Relaxed structures: Al0.3125Ga0.6875As/In0.125Ga0.875As0.875P0.125 on In0.125Al0.875As(001)

Each layer is strained to the substrate's lattice, and an alloy is one quasirandom cell.

Bulk Al0.3125Ga0.6875As, strained in its (001) plane (5 Al, 16 As and 11 Ga atoms), relaxed in r2SCAN+rVV10:
32
Lattice="8.0865 0 0 0 8.0865 0 0 0 11.1962" pbc="T T T"
Al 4.046 0 0.703
Al 8.084 -0.001 0.7
Ga 4.044 4.045 0.7
Al 8.084 4.044 0.696
As 2.021 0 2.096
As 6.066 0 2.099
As 2.02 4.043 2.097
As 6.066 4.043 2.1
Ga 2.023 2.022 3.503
Al 6.063 2.021 3.5
Ga 2.023 6.065 3.501
Ga 6.064 6.064 3.5
As 4.045 2.022 4.9
As 8.085 2.023 4.898
As -0.001 6.064 4.898
As 4.045 6.065 4.9
Ga 0.002 4.044 6.298
Ga 4.041 4.044 6.298
Ga 0.002 8.086 6.298
Ga 4.041 8.085 6.297
As 2.023 0 7.699
As 6.064 -0.001 7.696
As 2.022 4.043 7.698
As 6.065 4.043 7.694
Al 2.021 2.023 9.095
Ga 6.064 2.023 9.095
Ga 2.022 6.064 9.093
Ga 6.065 6.063 9.095
As 0.001 2.021 10.498
As 4.042 2.02 10.497
As 0.002 6.066 10.498
As 4.042 6.067 10.497

Bulk In0.125Ga0.875As0.875P0.125, strained in its (001) plane (14 As, 14 Ga, 2 In and 2 P atoms), relaxed in r2SCAN+rVV10:
32
Lattice="8.0865 0 0 0 8.0865 0 0 0 11.2815" pbc="T T T"
Ga 4.074 0.032 0.688
Ga 4.063 4.015 0.693
Ga 8.071 4.059 0.721
In 8.071 8.067 0.714
As 2.029 4.036 2.102
As 6.06 4.053 2.128
As 2.124 0.009 2.184
As 5.972 0 2.209
Ga 2.046 6.042 3.545
Ga 6.043 6.052 3.538
Ga 2.037 2.046 3.56
Ga 6.05 2.042 3.554
As 8.078 2.028 4.949
As 4.064 6.043 4.948
As 8.066 6.058 4.923
As 4.05 2.041 4.973
Ga 4.059 8.07 6.328
Ga 8.064 8.077 6.335
Ga 4.101 4.056 6.36
Ga 8.019 4.051 6.364
P 6.038 4.035 7.745
As 2.034 4.121 7.656
As 2.024 8.003 7.687
As 6.054 0.008 7.772
Ga 2.042 6.042 9.134
Ga 6.046 6.004 9.106
In 2.084 2.036 9.182
Ga 6.003 2.083 9.15
As 8.082 5.965 10.478
P 4.147 2.03 10.648
As 7.985 2.121 10.56
As 4.051 6.059 10.567

A superlattice of the two layers (9 Al, 46 As, 36 Ga, 3 In and 2 P atoms), relaxed in r2SCAN:
96
Lattice="8.0865 0 0 0 8.0865 0 0 0 33.7166" pbc="T T T"
Al 4.041 0.004 0.72
Al 0.008 4.05 0.693
Al 0.007 8.085 0.694
Ga 4.038 4.043 0.754
As 2.017 0.004 2.107
As 6.073 0.002 2.097
As 2.008 4.043 2.123
As 6.083 4.043 2.111
Ga 2.017 2.021 3.518
Al 6.07 2.019 3.504
Ga 2.019 6.068 3.513
Ga 6.068 6.067 3.507
As 4.047 2.022 4.901
As 8.082 2.022 4.91
As 4.045 6.066 4.903
As 8.085 6.067 4.91
Ga 0.001 0 6.305
Ga 4.041 0 6.301
Ga 0.001 4.045 6.306
Ga 4.041 4.044 6.302
As 2.02 0.002 7.699
As 6.065 0 7.696
As 2.021 4.042 7.703
As 6.064 4.044 7.7
Al 2.016 2.02 9.099
Ga 6.065 2.019 9.094
Ga 2.018 6.067 9.09
Ga 6.066 6.067 9.093
As 4.04 2.009 10.486
As 8.085 2.018 10.505
As -0.001 6.068 10.502
As 4.041 6.077 10.485
Ga 4.044 4.045 11.855
Al 8.079 4.046 11.893
Al 4.045 8.085 11.903
Al 8.081 8.084 11.906
As 2.041 4.044 13.26
As 6.04 4.042 13.271
As 2.022 8.085 13.298
As 6.06 8.085 13.308
Ga 2.042 2.04 14.68
Al 6.04 2.037 14.687
Ga 2.043 6.046 14.682
Ga 6.039 6.046 14.691
As 0.001 2.117 16.021
As 0.002 5.975 16.032
As 4.036 2.019 16.121
As 4.036 6.066 16.128
In 0.013 0.006 17.52
Ga 4.03 0.003 17.543
Ga 0.004 4.041 17.512
Ga 4.036 4.04 17.527
As 2.016 4.043 18.939
As 6.067 4.034 18.917
As 2.106 0 19.046
As 5.979 0.009 19
Ga 6.053 6.048 20.326
Ga 6.05 2.038 20.365
Ga 2.035 2.051 20.39
Ga 2.03 6.035 20.389
As 8.052 6.053 21.749
As 4.055 2.042 21.788
As 8.073 2.029 21.768
As 4.074 6.039 21.751
Ga 4.065 8.067 23.134
Ga 8.059 8.077 23.15
Ga 8.015 4.048 23.185
Ga 4.106 4.057 23.174
As 2.036 4.119 24.47
As 2.027 8.002 24.494
As 6.053 0.008 24.585
P 6.039 4.034 24.561
Ga 2.045 6.043 25.943
Ga 6.047 6.003 25.916
In 2.085 2.032 25.997
Ga 6.005 2.083 25.961
As 8.082 5.966 27.287
As 7.983 2.119 27.376
As 4.056 6.058 27.372
P 4.154 2.031 27.458
Ga 4.089 0.03 28.773
Ga 4.071 4.017 28.781
Ga 8.071 4.063 28.814
In 8.062 8.062 28.811
As 2.135 0.01 30.247
As 2.037 4.039 30.18
As 6.06 4.063 30.228
As 5.968 8.078 30.319
Ga 2.046 2.041 31.621
Ga 6.05 2.049 31.645
Ga 2.062 6.051 31.608
Ga 6.037 6.047 31.669
As 0.011 2.025 33.015
As 0.021 6.067 33.006
As 4.041 2.043 33.058
As 4.032 6.048 33.073
